Relaxed surfaces of Fe3Co4Ta2Pd9 (P4/mmm)

Miller indices refer to the conventional cell with roughly a = 2.9 Å, c = 30.5 Å. A slab's termination, or an adsorbate's site, needn't be the most stable one. Unless it was free, the lattice is the bulk crystal's, which may come from another functional.

A (001) slab (4 Co, 3 Fe, 9 Pd and 2 Ta atoms, net moment 13 μB), relaxed in r2SCAN with the first 12 atoms held:
18
Lattice="2.8123 0 0 0 2.8123 0 0 0 44.36" pbc="T T F"
Pd 1.406 1.406 13.185
Pd 0 0 15.097
Pd 1.406 1.406 16.997
Pd 0 0 18.921
Pd 1.406 1.406 20.914
Ta 0 0 22.883
Co 1.406 1.406 24.676
Fe 0 0 26.044
Co 1.406 1.406 27.491
Fe 0 0 28.912
Co 1.406 1.406 30.333
Fe 0 0 31.78
Pd 0 0 7.493
Pd 1.406 1.406 9.368
Pd 0 0 11.267
Co 1.406 1.406 33.148
Ta 0 0 34.936
Pd 1.406 1.406 36.87
